Relaxed structures from a DFT study of a regular Hf-O bond near the interface of monoclinic HfO2(001) on amorphous SiO2

They can include metastable forms and reference structures, such as a clean host or a free molecule. Learned potentials proposed many of the starting structures, and made any amorphous part.

A reaction's end (H3Hf50NO178Si39), relaxed in r2SCAN:
271
Lattice="11.4649 0 0 0.1224 11.5557 0 0 0 26.6217" pbc="T T T"
O 0.535 4.081 0.046
O 10.491 1.837 0.097
O 2.882 8.643 0.084
O 7.938 8.843 0.109
O 3.449 11.32 0.084
O 1.173 6.733 0.196
O 6.147 4.163 0.294
O 2.777 2.297 0.503
O 9.649 5.296 0.53
O 0.589 9.312 0.505
O 7.451 0.254 0.614
O 5.461 7.017 0.74
Hf 5.677 11.407 0.687
Hf 3.552 6.782 0.944
Hf 9.995 9.019 0.972
Hf 0.778 2.235 1.218
Hf 7.756 4.494 1.234
Hf 9.121 0.79 1.397
Hf 4.725 3.192 1.38
Hf 2.408 10.099 1.546
Hf 0.137 5.585 1.581
O 3.615 4.903 1.748
Hf 6.823 7.99 1.675
O 1.193 0.315 1.769
O 8.308 2.691 1.8
O 5.855 9.73 1.884
O 10.633 7.356 1.994
O 5.473 1.448 2.353
O 10.131 10.692 2.391
O 0.915 3.773 2.539
O 7.749 6.167 2.455
O 3.292 8.354 2.562
O 10.814 1.749 2.735
O 8.615 8.671 2.716
O 6.296 4.022 2.817
O 1.68 6.274 2.821
O 3.86 10.969 2.771
O 3.545 2.855 3.225
O 10.333 5.12 3.23
O 8.142 0.562 3.278
O 1.251 9.739 3.268
O 5.884 7.578 3.488
Hf 0.217 0.007 3.651
Hf 7.145 2.299 3.686
Hf 2.623 4.62 3.697
Hf 9.496 6.973 3.705
Hf 4.837 9.353 3.746
Hf 3.976 1.057 4.028
Hf 1.777 7.934 4.128
Hf 8.67 10.305 4.091
Hf 10.861 3.357 4.154
Hf 6.32 5.689 4.17
O 1.941 0.791 4.404
O 6.657 10.031 4.449
O 8.856 3.043 4.5
O 4.325 5.38 4.483
O 11.231 7.561 4.554
O 5.868 1.319 5.027
O 10.551 10.555 5.038
O 1.317 3.638 5.098
O 8.223 5.931 5.107
O 3.653 8.248 5.16
O 11.155 1.473 5.333
O 4.374 10.727 5.344
O 6.603 3.785 5.387
O 2.071 6.08 5.422
O 8.952 8.39 5.364
O 3.6 2.051 5.907
O 1.364 8.974 5.916
O 8.282 11.303 5.919
O 10.505 4.38 5.961
O 5.958 6.597 6.044
Hf 1.596 1.739 6.289
Hf 8.482 4.06 6.35
Hf 10.853 8.618 6.335
Hf 6.281 10.961 6.292
Hf 3.933 6.353 6.386
Hf 9.907 0.422 6.701
Hf 5.322 2.755 6.724
Hf 3.109 9.647 6.746
Hf 0.787 5.053 6.788
Hf 7.701 7.35 6.781
O 2.141 11.442 7.035
O 8.976 2.24 7.125
O 6.716 9.127 7.095
O 4.388 4.545 7.169
O 11.319 6.85 7.217
O 6.208 1.047 7.65
O 10.88 10.277 7.636
O 1.659 3.345 7.715
O 8.58 5.66 7.759
O 4.009 7.947 7.778
O 0.102 1.286 7.944
O 4.779 10.515 7.928
O 7.023 3.624 8
O 9.355 8.197 8.022
O 2.452 5.91 8.063
O 8.823 0.086 8.507
O 2.01 9.288 8.505
O 4.286 2.435 8.555
O 11.162 4.706 8.618
O 6.659 7.036 8.666
Hf 7.915 1.882 8.902
Hf 5.661 8.805 8.947
Hf 1.088 11.101 8.868
Hf 3.356 4.226 9.021
Hf 10.241 6.511 9.047
Hf 4.7 0.592 9.277
Hf 9.373 9.841 9.336
Hf 0.169 2.892 9.367
Hf 7.094 5.226 9.451
Hf 2.515 7.539 9.477
O 2.702 0.243 9.663
O 7.39 9.538 9.714
O 9.64 2.437 9.867
O 5.117 4.869 9.925
O 0.524 7.121 9.904
O 6.586 0.846 10.24
O 11.248 10.127 10.199
O 2.028 3.181 10.313
O 8.999 5.377 10.384
O 4.444 7.75 10.43
O 0.454 0.986 10.533
O 7.348 3.288 10.55
O 5.134 10.245 10.508
O 2.855 5.613 10.678
O 9.674 7.94 10.714
O 4.311 1.586 11.082
O 2.1 8.87 11.093
O 8.952 10.971 11.12
O 11.244 3.86 11.256
O 6.787 6.14 11.436
Hf 2.301 1.191 11.523
Hf 9.222 3.64 11.588
Hf 7.046 10.468 11.584
Hf 0.111 8.293 11.678
Hf 10.605 0 11.82
Hf 6.117 2.199 11.778
Hf 4.777 5.921 11.772
Hf 3.845 9.463 11.897
Hf 1.556 4.59 12.032
Hf 8.467 7.074 12.315
O 7.499 8.76 12.354
O 3.016 11.138 12.375
O 4.928 3.79 12.484
O 1.412 6.898 12.523
O 10.966 9.859 12.706
O 9.607 1.682 12.795
O 7.187 0.681 12.869
O 2.487 2.849 12.866
O 3.912 7.746 13.039
O 0.682 0.674 13.126
O 7.557 3.096 13.083
O 9.302 4.977 13.097
O 10.491 7.089 13.131
O 5.463 10.47 13.082
O 3.165 5.389 13.312
Si 3.948 3.014 13.548
O 4.727 1.528 13.636
Si 8.216 1.721 13.649
O 0.433 4.789 13.641
Si 2.62 6.894 13.582
Si 10.563 5.614 13.927
N 5.733 5.9 13.904
H 6.467 5.197 13.96
H 6.169 6.761 14.223
Si 5.138 11.54 14.249
O 1.551 9.827 14.264
O 8.201 7.071 14.363
Si 0.833 11.319 14.449
H 5.049 5.655 14.612
O 3.879 3.504 15.045
O 2.175 7.391 15.066
O 3.946 10.902 15.101
O 10.788 11.114 15.056
O 8.176 1.668 15.275
O 6.13 0.203 15.39
O 10.395 5.446 15.538
Si 1.518 8.799 15.532
O 1.576 0.427 15.674
O 8.886 9.293 15.653
Si 8.284 7.776 15.788
O 11.425 8.694 15.939
Si 10.326 9.899 16.034
Si 6.872 1.347 16.235
Si 2.898 11.073 16.301
O 5.959 2.691 16.441
O 6.784 7.825 16.394
Si 4.562 3.525 16.494
O 2.36 9.578 16.695
O 4.756 5.108 16.774
O 9.108 7.031 16.999
Si 10.295 5.936 17.073
O 3.469 2.922 17.502
O 0.223 6.615 17.547
O 10.311 10.482 17.526
O 3.43 0.27 17.561
O 4.588 7.673 17.625
O 7.2 0.756 17.702
Si 6.093 8.294 17.767
Si 4.219 6.118 17.933
O 6.312 9.882 17.852
O 10.035 4.781 18.23
O 2.647 5.966 18.151
Si 3.061 1.629 18.371
O 1.488 1.604 18.704
Si 7.025 11.055 18.713
Si 1.24 6.418 18.779
Si 10.071 10.621 19.104
O 5.02 5.632 19.246
O 6.667 7.684 19.169
O 8.462 10.65 19.364
O 10.686 0.411 19.598
O 1.412 7.785 19.605
O 3.982 1.708 19.678
Si 10.732 4.442 19.691
O 0.656 5.272 19.754
Si 0.384 1.488 19.892
O 11.076 2.894 19.946
O 10.775 9.386 19.889
O 5.942 11.354 19.873
Si 6.167 6.425 20.054
O 7.414 5.459 20.331
Si 0.763 8.961 20.481
O 1.817 10.204 20.457
Si 4.833 0.783 20.686
O 9.816 4.869 20.957
O 1.204 1.07 21.251
O 5.868 1.723 21.481
O 5.474 6.823 21.474
O 3.693 0.02 21.586
Si 8.346 5.019 21.577
Si 2.204 11.289 21.616
O 5.231 4.195 21.97
O 0.585 8.504 22.03
O 7.761 3.599 22.161
Si 6.257 3.002 22.366
Si 5.037 5.697 22.558
O 8.304 6.195 22.714
O 1.718 10.633 23.039
O 3.543 5.828 23.093
Si 0.755 9.342 23.405
O 6.053 2.465 23.888
O 6 5.819 23.853
O 10.773 9.805 23.935
Si 7.387 6.6 24.009
O 10.125 0.694 24.32
O 1.7 4.686 24.349
O 7.1 8.162 24.264
O 11.239 2.978 24.408
O 8.276 10.403 24.489
O 3.525 1.425 24.579
Si 3.213 5.175 24.55
O 1.34 8.406 24.585
O 10.696 5.491 24.752
Si 9.805 10.758 24.793
Si 4.803 2.425 24.892
O 4.134 3.885 24.915
Si 0.327 4.355 25.059
Si 11.089 1.604 25.199
O 8.133 6.019 25.332
Si 7.267 9.414 25.297
O 1.123 1.056 25.661
O 3.45 6.22 25.701
O 5.936 10.202 25.714
Si 9.684 6.211 25.781
Si 2.756 1.088 25.971
O 10.136 7.723 25.996
Si 1.382 8.217 26.187
O 5.214 1.829 26.362
O 9.975 10.761 26.41

A reaction's end (H3Hf50NO178Si39), relaxed in r2SCAN:
271
Lattice="11.4649 0 0 0.1224 11.5557 0 0 0 26.6217" pbc="T T T"
O 0.523 4.067 0.026
O 10.477 1.828 0.076
O 2.873 8.627 0.073
O 7.926 8.851 0.1
O 3.43 11.301 0.064
O 1.158 6.715 0.182
O 6.111 4.146 0.262
O 2.755 2.277 0.479
O 9.649 5.272 0.539
O 0.576 9.296 0.485
O 7.436 0.248 0.593
O 5.452 6.999 0.716
Hf 5.659 11.401 0.671
Hf 3.544 6.768 0.931
Hf 9.982 9.01 0.957
Hf 0.761 2.22 1.2
Hf 7.724 4.487 1.195
Hf 9.104 0.784 1.377
Hf 4.699 3.178 1.359
Hf 2.39 10.085 1.531
Hf 0.125 5.568 1.569
O 3.592 4.888 1.728
Hf 6.808 7.981 1.653
O 1.173 0.3 1.751
O 8.287 2.687 1.77
O 5.832 9.717 1.859
O 10.623 7.346 1.977
O 5.454 1.434 2.333
O 7.731 6.153 2.427
O 10.113 10.682 2.373
O 0.899 3.756 2.522
O 3.273 8.34 2.546
O 10.795 1.735 2.717
O 8.6 8.658 2.689
O 6.273 4.011 2.782
O 1.664 6.258 2.809
O 3.842 10.956 2.752
O 3.523 2.838 3.203
O 10.325 5.108 3.222
O 8.122 0.553 3.253
O 1.231 9.723 3.251
O 5.864 7.566 3.458
Hf 0.319 11.548 3.634
Hf 7.125 2.289 3.657
Hf 2.603 4.603 3.683
Hf 9.479 6.959 3.681
Hf 4.816 9.338 3.724
Hf 3.957 1.042 4.008
Hf 10.845 3.341 4.137
Hf 6.299 5.675 4.139
Hf 1.757 7.92 4.112
Hf 8.652 10.292 4.067
O 1.922 0.772 4.385
O 6.637 10.018 4.423
O 8.839 3.025 4.478
O 4.304 5.364 4.457
O 11.213 7.54 4.54
O 5.85 1.308 5.005
O 10.532 10.535 5.022
O 1.297 3.621 5.082
O 8.203 5.914 5.08
O 3.633 8.236 5.14
O 11.135 1.45 5.317
O 6.582 3.773 5.349
O 8.929 8.379 5.319
O 4.354 10.712 5.323
O 2.053 6.064 5.407
O 3.579 2.036 5.883
O 10.485 4.363 5.943
O 1.344 8.96 5.9
O 8.262 11.293 5.89
O 5.931 6.593 5.998
Hf 1.577 1.72 6.267
Hf 8.463 4.037 6.321
Hf 10.827 8.602 6.311
Hf 6.261 10.949 6.264
Hf 3.915 6.341 6.362
Hf 9.886 0.391 6.692
Hf 5.303 2.745 6.695
Hf 7.676 7.338 6.739
Hf 3.085 9.632 6.728
Hf 0.765 5.038 6.777
O 2.125 11.429 7.024
O 8.966 2.216 7.108
O 4.375 4.532 7.142
O 6.701 9.126 7.074
O 11.309 6.841 7.21
O 6.188 1.03 7.629
O 10.868 10.253 7.626
O 1.644 3.321 7.696
O 8.558 5.646 7.727
O 3.983 7.935 7.755
O 0.084 1.269 7.931
O 7.004 3.587 7.945
O 9.319 8.184 7.95
O 4.758 10.505 7.906
O 2.44 5.889 8.046
O 8.786 0.048 8.488
O 4.263 2.422 8.524
O 1.992 9.278 8.495
O 11.146 4.676 8.593
O 6.613 7.016 8.583
Hf 7.875 1.835 8.853
Hf 5.639 8.79 8.914
Hf 1.067 11.088 8.857
Hf 3.355 4.223 9.006
Hf 10.21 6.504 9.028
Hf 4.664 0.58 9.253
Hf 0.181 2.877 9.33
Hf 9.354 9.77 9.334
Hf 7.09 5.219 9.386
Hf 2.483 7.518 9.464
O 2.675 0.246 9.658
O 7.36 9.485 9.739
O 9.631 2.39 9.842
O 5.102 4.848 9.889
O 0.524 7.035 9.9
O 6.545 0.817 10.226
O 11.23 10.126 10.188
O 2.009 3.196 10.3
O 9.021 5.258 10.323
O 4.429 7.746 10.41
O 0.434 0.985 10.532
O 7.324 3.244 10.495
O 5.096 10.239 10.48
O 9.68 7.944 10.562
O 2.841 5.626 10.676
O 4.282 1.616 11.053
O 2.046 8.829 11.08
O 8.927 10.943 11.116
O 11.231 3.862 11.249
O 6.809 6.173 11.215
Hf 9.235 3.575 11.449
Hf 2.27 1.223 11.515
Hf 11.48 8.216 11.639
Hf 7.004 10.489 11.551
Hf 6.073 2.214 11.748
Hf 4.811 5.985 11.723
Hf 10.722 11.49 11.808
Hf 3.775 9.484 11.862
Hf 1.544 4.628 12.026
O 2.968 11.161 12.355
O 4.963 3.844 12.491
O 7.473 8.831 12.486
O 1.348 6.886 12.585
Hf 8.069 7.049 12.67
O 10.944 9.785 12.697
O 7.151 0.696 12.826
O 9.596 1.636 12.75
O 2.492 2.899 12.843
O 7.582 3.099 13.045
O 10.322 6.921 12.999
O 3.859 7.808 13.028
O 5.415 10.522 13.042
O 0.648 0.669 13.126
O 3.194 5.42 13.305
O 9.234 4.808 13.354
Si 3.948 3.094 13.542
N 6.111 6.276 13.536
O 4.724 1.589 13.604
Si 8.212 1.691 13.594
Si 2.617 6.911 13.59
O 0.396 4.77 13.652
H 8.599 4.341 13.919
H 6.317 5.361 13.932
Si 10.581 5.635 14.015
Si 4.99 0.038 14.213
H 5.792 6.823 14.329
O 1.537 9.846 14.279
Si 0.81 11.329 14.458
O 8.424 7.062 14.659
O 10.755 11.099 15.037
O 3.838 3.511 15.059
O 2.175 7.406 15.08
O 3.909 10.995 15.072
O 8.174 1.683 15.222
O 6.118 0.233 15.35
Si 1.535 8.82 15.548
O 10.46 5.48 15.63
O 1.525 0.442 15.7
O 8.899 9.339 15.94
O 11.446 8.716 15.991
Si 8.384 7.789 16.061
Si 10.377 9.95 16.123
Si 6.867 1.375 16.193
Si 2.886 11.119 16.298
O 5.976 2.732 16.387
Si 4.575 3.57 16.479
O 6.868 7.758 16.593
O 2.397 9.607 16.691
O 4.782 5.147 16.761
Si 10.416 5.938 17.19
O 9.247 7.049 17.236
O 3.526 2.958 17.534
O 3.431 0.311 17.553
O 0.38 6.577 17.584
O 10.515 10.633 17.567
O 7.214 0.795 17.661
O 4.614 7.703 17.702
O 6.335 9.928 17.847
Si 6.106 8.34 17.878
Si 4.309 6.123 17.969
O 10.162 4.773 18.329
O 2.762 5.929 18.304
Si 3.104 1.662 18.392
Si 7.081 11.097 18.687
O 1.538 1.65 18.764
Si 1.351 6.436 18.863
Si 10.162 10.703 19.131
O 5.199 5.631 19.221
O 6.661 7.816 19.319
O 8.54 10.704 19.298
O 1.497 7.85 19.605
O 10.739 0.479 19.712
O 4.042 1.701 19.69
Si 10.827 4.483 19.816
O 0.723 5.357 19.887
O 10.839 9.439 19.894
O 6.027 11.378 19.877
Si 0.469 1.531 19.983
O 11.195 2.948 20.091
Si 6.233 6.477 20.117
O 7.513 5.56 20.401
Si 0.827 9.009 20.485
O 1.88 10.25 20.479
Si 4.905 0.787 20.697
O 9.879 4.899 21.06
O 1.309 1.099 21.324
O 5.941 1.732 21.484
O 5.466 6.818 21.51
O 3.782 0.016 21.612
Si 8.399 5.055 21.652
Si 2.29 11.301 21.66
O 5.245 4.188 21.956
O 0.631 8.528 22.023
O 7.784 3.631 22.195
Si 6.285 3.016 22.377
Si 5.031 5.676 22.57
O 8.332 6.201 22.814
O 3.531 5.805 23.081
O 1.789 10.623 23.069
Si 0.793 9.348 23.407
O 6.045 2.477 23.893
O 5.989 5.777 23.872
O 10.81 9.822 23.925
Si 7.357 6.58 24.07
O 10.096 0.691 24.304
O 1.658 4.715 24.327
O 7.051 8.139 24.293
O 11.235 2.963 24.385
Si 3.181 5.165 24.539
O 8.286 10.36 24.457
O 3.512 1.401 24.557
O 1.343 8.38 24.576
O 10.639 5.458 24.745
Si 9.806 10.745 24.774
Si 4.779 2.414 24.878
O 4.084 3.862 24.899
Si 0.298 4.345 25.043
Si 11.074 1.592 25.178
Si 7.256 9.413 25.289
O 8.081 6.004 25.413
O 1.104 1.032 25.635
O 3.437 6.207 25.687
O 5.93 10.216 25.688
Si 9.658 6.191 25.795
Si 2.736 1.066 25.948
O 10.111 7.705 25.982
Si 1.375 8.198 26.177
O 5.189 1.814 26.346
O 9.965 10.751 26.392

A reaction's end (H3Hf50NO178Si39), relaxed in r2SCAN:
271
Lattice="11.4649 0 0 0.1224 11.5557 0 0 0 26.6217" pbc="T T T"
O 0.533 4.094 0.045
O 10.479 1.859 0.102
O 2.881 8.65 0.098
O 7.933 8.845 0.108
O 3.433 11.324 0.079
O 1.16 6.75 0.188
O 6.148 4.164 0.293
O 2.767 2.299 0.507
O 9.648 5.312 0.525
O 0.585 9.326 0.509
O 7.442 0.258 0.624
Hf 5.668 11.408 0.679
O 5.45 7.01 0.761
Hf 3.538 6.785 0.954
Hf 9.992 9.029 0.97
Hf 0.771 2.244 1.215
Hf 7.755 4.501 1.229
Hf 9.116 0.796 1.395
Hf 4.721 3.198 1.378
Hf 2.401 10.109 1.547
Hf 0.131 5.596 1.573
O 3.603 4.899 1.745
Hf 6.819 7.994 1.671
O 1.181 0.323 1.769
O 8.302 2.697 1.8
O 5.846 9.73 1.88
O 10.629 7.367 1.996
O 5.47 1.456 2.36
O 10.126 10.699 2.396
O 0.908 3.783 2.537
O 7.747 6.171 2.457
O 3.287 8.364 2.568
O 10.807 1.758 2.735
O 8.61 8.678 2.716
O 6.291 4.032 2.814
O 1.682 6.285 2.806
O 3.858 10.978 2.765
O 3.542 2.861 3.228
O 10.328 5.127 3.226
O 8.14 0.569 3.283
O 1.244 9.746 3.271
O 5.891 7.589 3.497
Hf 0.206 0.012 3.648
Hf 7.137 2.303 3.679
Hf 2.615 4.625 3.689
Hf 9.49 6.979 3.702
Hf 4.833 9.356 3.74
Hf 3.971 1.06 4.021
Hf 10.854 3.363 4.146
Hf 1.771 7.94 4.122
Hf 8.664 10.309 4.089
Hf 6.316 5.694 4.167
O 1.933 0.796 4.398
O 6.651 10.043 4.444
O 8.85 3.05 4.496
O 4.318 5.4 4.465
O 11.224 7.561 4.556
O 5.863 1.319 5.029
O 10.545 10.555 5.041
O 1.306 3.64 5.095
O 8.22 5.932 5.113
O 3.646 8.251 5.154
O 11.144 1.473 5.329
O 4.367 10.729 5.338
O 6.595 3.785 5.381
O 2.057 6.081 5.407
O 8.944 8.39 5.366
O 3.591 2.045 5.902
O 1.359 8.972 5.917
O 8.276 11.297 5.926
O 10.493 4.384 5.959
O 5.954 6.585 6.054
Hf 1.587 1.739 6.276
Hf 8.475 4.057 6.342
Hf 10.846 8.62 6.333
Hf 6.275 10.961 6.287
Hf 3.923 6.356 6.37
Hf 9.902 0.418 6.701
Hf 5.314 2.749 6.709
Hf 3.104 9.654 6.734
Hf 0.771 5.064 6.78
Hf 7.699 7.343 6.783
O 2.13 11.445 7.027
O 8.96 2.235 7.119
O 4.355 4.53 7.129
O 6.704 9.116 7.084
O 11.312 6.856 7.228
O 6.207 1.047 7.647
O 10.876 10.275 7.637
O 1.649 3.352 7.707
O 8.574 5.647 7.773
O 4 7.954 7.759
O 0.095 1.293 7.94
O 4.776 10.518 7.919
O 7.01 3.626 7.994
O 2.44 5.917 8.036
O 9.346 8.191 8.023
O 8.829 0.085 8.516
O 4.276 2.431 8.539
O 2.004 9.299 8.501
O 11.151 4.708 8.621
O 6.667 7.029 8.687
Hf 7.907 1.871 8.896
Hf 5.66 8.801 8.929
Hf 1.082 11.113 8.866
Hf 3.313 4.205 8.969
Hf 10.226 6.513 9.062
Hf 4.696 0.592 9.271
Hf 9.379 9.829 9.344
Hf 0.16 2.893 9.365
Hf 7.095 5.199 9.436
Hf 2.486 7.554 9.445
O 2.699 0.252 9.653
O 7.388 9.537 9.701
O 9.633 2.449 9.854
O 5.087 4.889 9.85
O 0.523 7.1 9.914
O 6.585 0.829 10.235
O 11.261 10.118 10.196
O 2.021 3.167 10.301
O 8.958 5.389 10.421
O 4.424 7.723 10.383
O 0.45 0.986 10.532
O 7.332 3.284 10.539
O 5.128 10.222 10.495
O 2.815 5.594 10.635
O 9.683 7.919 10.715
O 4.311 1.598 11.069
O 2.105 8.83 11.103
O 8.964 10.941 11.125
O 11.252 3.865 11.261
Hf 2.301 1.201 11.521
O 6.702 6.094 11.533
Hf 9.221 3.617 11.589
Hf 4.691 5.917 11.62
Hf 7.052 10.444 11.581
Hf 0.114 8.243 11.704
Hf 6.119 2.171 11.78
Hf 10.75 11.515 11.819
Hf 3.851 9.462 11.891
Hf 1.56 4.577 12.044
Hf 8.413 7.018 12.345
O 7.516 8.739 12.342
O 3.014 11.135 12.339
O 5.002 3.832 12.482
O 1.455 6.882 12.587
O 10.99 9.818 12.708
O 7.212 0.641 12.849
O 9.632 1.646 12.766
O 2.542 2.869 12.845
O 4.012 7.714 13
O 0.681 0.657 13.132
O 7.596 3.044 13.057
O 9.34 4.903 13.121
O 5.449 10.482 13.069
O 10.466 7.048 13.151
O 3.289 5.403 13.27
Si 4.001 3.063 13.549
O 4.811 1.569 13.611
Si 8.25 1.664 13.628
Si 2.716 6.896 13.597
O 0.473 4.77 13.661
Si 10.585 5.574 13.941
Si 5.048 0.01 14.244
O 8.037 6.932 14.336
O 1.596 9.844 14.258
H 6.782 4.119 14.411
Si 0.827 11.307 14.465
H 6.103 5.528 14.921
O 3.888 3.503 15.046
O 2.314 7.434 15.074
O 3.922 11.04 15.078
O 10.781 11.037 15.055
O 8.21 1.633 15.246
N 6.36 4.59 15.213
O 6.196 0.128 15.362
O 10.415 5.418 15.548
Si 1.606 8.826 15.534
O 8.936 9.121 15.506
O 1.519 0.452 15.695
Si 8.184 7.688 15.74
H 7.126 4.736 15.865
O 11.512 8.642 15.91
Si 10.332 9.771 15.981
Si 6.929 1.264 16.241
Si 2.9 11.173 16.311
Si 4.821 3.696 16.365
O 6.711 7.842 16.383
O 5.987 2.525 16.559
O 2.413 9.649 16.69
O 4.734 5.261 16.841
O 8.97 6.899 16.952
Si 10.227 5.893 17.083
O 3.433 0.398 17.543
O 3.695 3.077 17.455
O 10.184 10.268 17.492
O 0.08 6.654 17.624
O 7.367 0.656 17.665
O 4.548 7.758 17.741
Si 6.088 8.287 17.804
O 6.418 9.85 17.923
Si 4.137 6.192 17.996
O 2.554 6.038 18.106
O 9.984 4.709 18.207
Si 3.185 1.832 18.3
O 1.598 1.872 18.654
Si 7.119 11.05 18.749
Si 1.16 6.408 18.796
Si 10.123 10.61 19.056
O 6.692 7.607 19.163
O 10.872 0.389 19.299
O 4.875 5.696 19.349
O 8.546 10.714 19.46
O 4.05 1.789 19.658
Si 10.69 4.385 19.671
O 0.62 5.205 19.725
O 1.362 7.733 19.67
Si 0.464 1.523 19.758
O 5.994 11.41 19.846
O 11.011 2.835 19.935
O 10.809 9.428 19.925
Si 6.125 6.402 20.079
O 7.34 5.381 20.332
Si 0.779 8.958 20.511
O 1.884 10.149 20.452
Si 4.862 0.826 20.648
O 9.777 4.852 20.926
O 1.227 1.044 21.132
O 3.719 0.044 21.531
O 5.886 1.723 21.507
O 5.517 6.835 21.53
Si 8.316 4.998 21.565
Si 2.237 11.292 21.558
O 5.234 4.196 22.008
O 0.587 8.528 22.064
O 7.768 3.588 22.2
Si 6.261 2.999 22.39
Si 5.047 5.701 22.589
O 8.28 6.192 22.689
O 1.732 10.682 23.006
O 3.548 5.838 23.111
Si 0.779 9.396 23.41
O 6.054 2.464 23.915
O 5.998 5.817 23.894
Si 7.386 6.602 23.997
O 10.802 9.854 23.96
O 10.093 0.726 24.333
O 7.102 8.166 24.256
O 11.225 2.999 24.408
O 1.705 4.684 24.35
O 8.28 10.404 24.493
O 3.515 1.435 24.583
Si 3.214 5.179 24.562
O 1.366 8.459 24.592
O 10.71 5.517 24.75
Si 9.802 10.781 24.802
Si 4.795 2.429 24.902
O 4.131 3.891 24.944
Si 0.328 4.37 25.056
Si 11.072 1.628 25.201
O 8.144 6.032 25.318
Si 7.267 9.414 25.291
O 1.106 1.075 25.663
O 3.439 6.227 25.714
O 5.936 10.204 25.712
Si 9.688 6.229 25.774
Si 2.741 1.095 25.969
O 10.137 7.743 25.993
Si 1.382 8.236 26.186
O 5.203 1.827 26.373
O 9.965 10.783 26.422
